Relaxed surfaces of CdSiAs2 (I-42d)

Miller indices refer to the conventional cell with roughly a = 5.9 Å, c = 10.9 Å. A slab's termination, or an adsorbate's site, needn't be the most stable one. Unless it was free, the lattice is the bulk crystal's, which may come from another functional.

A (110) slab (20 As, 10 Cd and 10 Si atoms), relaxed in r2SCAN+rVV10 with the first 16 atoms held:
40
Lattice="6.8579 0 0 -1.7867 6.621 0 0 0 33.4785" pbc="T T F"
As 2.824 5.926 13.445
Si 0 0 13.612
Cd 2.536 3.311 13.612
As 0.086 2.35 13.779
As -0.808 5.661 15.53
Cd 3.429 0 15.697
Si -0.893 3.311 15.697
As 3.718 2.615 15.863
As 0.289 2.615 17.615
Cd 0 0 17.782
Si 2.536 3.311 17.782
As 2.621 5.661 17.948
As 3.515 2.35 19.7
Si 3.429 0 19.867
Cd -0.893 3.311 19.867
As -0.605 5.926 20.033
As -0.927 5.761 6.823
As 3.58 2.87 7.364
Cd 3.069 0.247 7.716
Si 5.717 3.767 7.838
As 0.263 2.564 9.246
Cd -1.754 6.51 9.291
Si 2.508 3.335 9.409
As 2.617 5.683 9.641
As 3.492 2.377 11.346
Si 3.426 0.025 11.547
Cd 5.948 3.308 11.537
As -0.614 5.943 11.659
As 2.815 5.943 21.819
Si -0.003 0.025 21.931
Cd 2.519 3.308 21.942
As 0.063 2.377 22.132
As -0.812 5.683 23.838
Si 5.937 3.335 24.07
As 3.692 2.564 24.233
Cd 1.675 6.51 24.188
Si 2.288 3.767 25.64
Cd 6.498 0.247 25.762
As 0.151 2.87 26.115
As 2.502 5.761 26.656
